Relaxed surfaces of HgS3Ga2Br2 (Amm2)

Miller indices refer to the conventional cell with roughly a = 3.7 Å, b = 19.1 Å, c = 5.8 Å. A slab's termination, or an adsorbate's site, needn't be the most stable one. Unless it was free, the lattice is the bulk crystal's, which may come from another functional.

A (010) slab (4 Br, 4 Ga, 2 Hg and 6 S atoms), relaxed in r2SCAN+rVV10:
16
Lattice="3.6985 0 0 0 5.7542 0 0 0 30.7659" pbc="T T F"
Br 1.849 4.188 6.996
S 0 1.286 8.536
Ga 1.849 2.655 8.682
S 1.849 3.87 10.666
Hg 0 5.743 10.684
Ga 1.849 2.655 12.652
S 0 1.294 12.828
Br 1.849 4.26 14.281
Br 1.849 1.383 16.485
S 0 4.171 17.938
Ga 1.849 5.533 18.114
S 1.849 0.993 20.1
Hg 0 2.866 20.082
Ga 1.849 5.532 22.084
S 0 4.163 22.229
Br 1.849 1.311 23.77

A (010) slab (6 Br, 6 Ga, 3 Hg and 9 S atoms), relaxed in r2SCAN+rVV10 with the first 8 atoms held:
24
Lattice="3.6985 0 0 0 5.7542 0 0 0 40.1648" pbc="T T F"
Br 1.849 1.376 16.469
S 0 4.158 17.932
Ga 1.849 5.522 18.095
S 1.849 0.982 20.082
Hg 0 2.857 20.082
Ga 1.849 5.522 22.07
S 0 4.158 22.233
Br 1.849 1.376 23.696
Br 1.849 4.188 6.996
S 0 1.286 8.536
Ga 1.849 2.655 8.682
S 1.849 3.87 10.666
Hg 0 5.743 10.684
Ga 1.849 2.655 12.652
S 0 1.294 12.828
Br 1.849 4.26 14.281
Br 1.849 4.26 25.884
S 0 1.294 27.337
Ga 1.849 2.655 27.513
S 1.849 3.87 29.499
Hg 0 5.743 29.481
Ga 1.849 2.655 31.483
S 0 1.286 31.628
Br 1.849 4.188 33.169
